Relaxed surfaces of Sc3C4 (P4/mnc)

Miller indices refer to the conventional cell with roughly a = 7.5 Å, c = 15.1 Å. A slab's termination, or an adsorbate's site, needn't be the most stable one. Unless it was free, the lattice is the bulk crystal's, which may come from another functional.

A (101) slab (80 C and 60 Sc atoms), relaxed in r2SCAN:
140
Lattice="7.5253 0 0 0 17.1814 0 0 0 27.6284" pbc="T T F"
Sc 4.81 4.752 7.143
Sc 6.478 13.343 7.143
C 6.421 2.757 7.849
C 4.867 11.348 7.849
C 6.777 4.05 7.963
Sc 2.405 6.861 8.041
C 4.511 12.641 7.963
Sc 1.358 15.451 8.041
C 5.963 1.566 8.118
C 5.325 10.157 8.118
C 4.539 6.529 8.289
C 6.748 15.12 8.289
C 3.667 3.563 8.373
C 0.096 12.154 8.373
Sc 3.783 1.097 8.605
Sc 7.505 9.688 8.605
Sc 1.378 3.692 8.789
Sc 2.385 12.282 8.789
C 1.482 0.416 9.045
C 2.28 9.007 9.045
Sc 6.713 6.018 9.236
Sc 4.575 14.609 9.236
Sc 4.584 8.406 9.39
Sc 6.704 16.997 9.39
C 3.528 2.991 9.599
C 0.234 11.582 9.599
C 1.435 5.745 9.662
C 2.328 14.335 9.662
C 1.139 1.407 9.887
C 2.624 9.998 9.887
Sc 5.905 3.006 10.1
Sc 5.383 11.597 10.1
Sc 3.715 5.169 10.289
Sc 0.047 13.759 10.289
C 6.755 8.345 10.394
C 4.533 16.936 10.394
C 0.683 2.453 10.632
C 3.079 11.044 10.632
Sc 1.526 7.65 10.801
Sc 2.236 16.241 10.801
C 6.043 4.976 11.117
C 5.245 13.567 11.117
C 4.932 0.763 11.232
C 6.356 9.354 11.232
C 3.778 7.037 11.259
C 7.51 15.627 11.259
Sc 2.926 2.35 11.544
Sc 0.837 10.94 11.544
Sc 0.756 4.68 11.692
Sc 3.007 13.271 11.692
C 3.785 8.191 11.814
C 7.503 16.781 11.814
C 5.179 1.809 12.058
Sc 5.99 6.918 12.104
C 6.109 10.399 12.058
Sc 5.298 15.509 12.104
C 2.91 4.287 12.514
C 0.852 12.878 12.514
Sc 7.483 1.473 12.704
Sc 3.805 10.064 12.704
C 0.798 6.919 12.854
C 2.965 15.509 12.854
Sc 5.146 3.961 13.055
Sc 6.142 12.551 13.055
C 1.118 8.192 13.199
C 2.644 16.783 13.199
C 2.343 0.903 13.411
Sc 2.971 6.246 13.402
C 1.42 9.494 13.411
Sc 0.792 14.837 13.402
Sc 4.555 1.048 14.226
C 5.183 6.39 14.217
Sc 6.733 9.638 14.226
C 6.105 14.981 14.217
C 4.881 7.692 14.43
C 6.407 16.283 14.43
Sc 2.379 3.333 14.574
Sc 1.384 11.923 14.574
C 6.727 0.375 14.775
C 4.561 8.966 14.775
Sc 0.042 5.82 14.925
Sc 3.721 14.411 14.925
C 4.615 3.006 15.114
C 6.673 11.597 15.114
Sc 1.535 0.375 15.525
Sc 2.227 8.966 15.525
C 2.346 5.485 15.571
C 1.416 14.075 15.571
C 0.022 7.694 15.815
C 3.741 16.284 15.815
Sc 6.77 2.613 15.936
Sc 4.518 11.204 15.936
Sc 4.6 4.944 16.084
Sc 6.688 13.534 16.084
C 3.748 0.257 16.37
C 2.593 6.53 16.396
C 0.015 8.848 16.37
C 1.17 15.121 16.396
C 1.482 2.317 16.512
C 2.28 10.908 16.512
Sc 5.289 8.234 16.828
Sc 5.999 16.825 16.828
C 6.842 4.84 16.996
C 4.446 13.431 16.996
C 2.993 7.539 17.234
C 0.77 16.129 17.234
Sc 3.81 2.125 17.34
Sc 7.478 10.716 17.34
Sc 1.62 4.287 17.529
Sc 2.143 12.878 17.529
C 6.387 5.886 17.741
C 4.901 14.477 17.741
C 6.09 1.549 17.967
C 3.997 4.302 18.03
C 5.197 10.14 17.967
C 7.291 12.893 18.03
Sc 0.821 7.478 18.239
Sc 2.941 16.068 18.239
Sc 0.813 1.275 18.392
Sc 2.95 9.866 18.392
C 6.043 6.877 18.584
C 5.245 15.468 18.584
Sc 6.148 3.602 18.839
Sc 5.14 12.192 18.839
Sc 3.743 6.196 19.023
Sc 0.02 14.787 19.023
C 2.986 0.764 19.339
C 3.858 3.73 19.255
C 0.777 9.355 19.339
C 7.43 12.321 19.255
C 1.562 5.727 19.51
C 2.2 14.318 19.51
Sc 5.12 0.433 19.587
Sc 6.168 9.024 19.587
C 0.748 3.243 19.665
C 3.014 11.834 19.665
C 1.104 4.536 19.779
C 2.658 13.127 19.779
Sc 2.716 2.541 20.485
Sc 1.047 11.132 20.485
